Relaxed crystal structures

ScGaS3 (Cmc21), relaxed in HSE06+D3:
{"group": "Cmc2_1", "cell": {"a": 3.678, "b": 18.806, "c": 6.045}, "sites": [["Sc", "4a", 0, 0.1673, 0], ["Ga", "4a", 0, 0.3887, 0.0702], ["S", "4a", 0, 0.0604, 0.728], ["S", "4a", 0, 0.2789, 0.2481], ["S", "4a", 0, 0.3941, 0.7043]]}

ScGaTe3 (Cmc21), relaxed in HSE06+D3:
{"group": "Cmc2_1", "cell": {"a": 4.082, "b": 21.188, "c": 6.754}, "sites": [["Sc", "4a", 0, 0.1645, 0], ["Ga", "4a", 0, 0.3828, 0.0919], ["Te", "4a", 0, 0.0552, 0.7424], ["Te", "4a", 0, 0.2717, 0.2678], ["Te", "4a", 0, 0.3988, 0.7165]]}
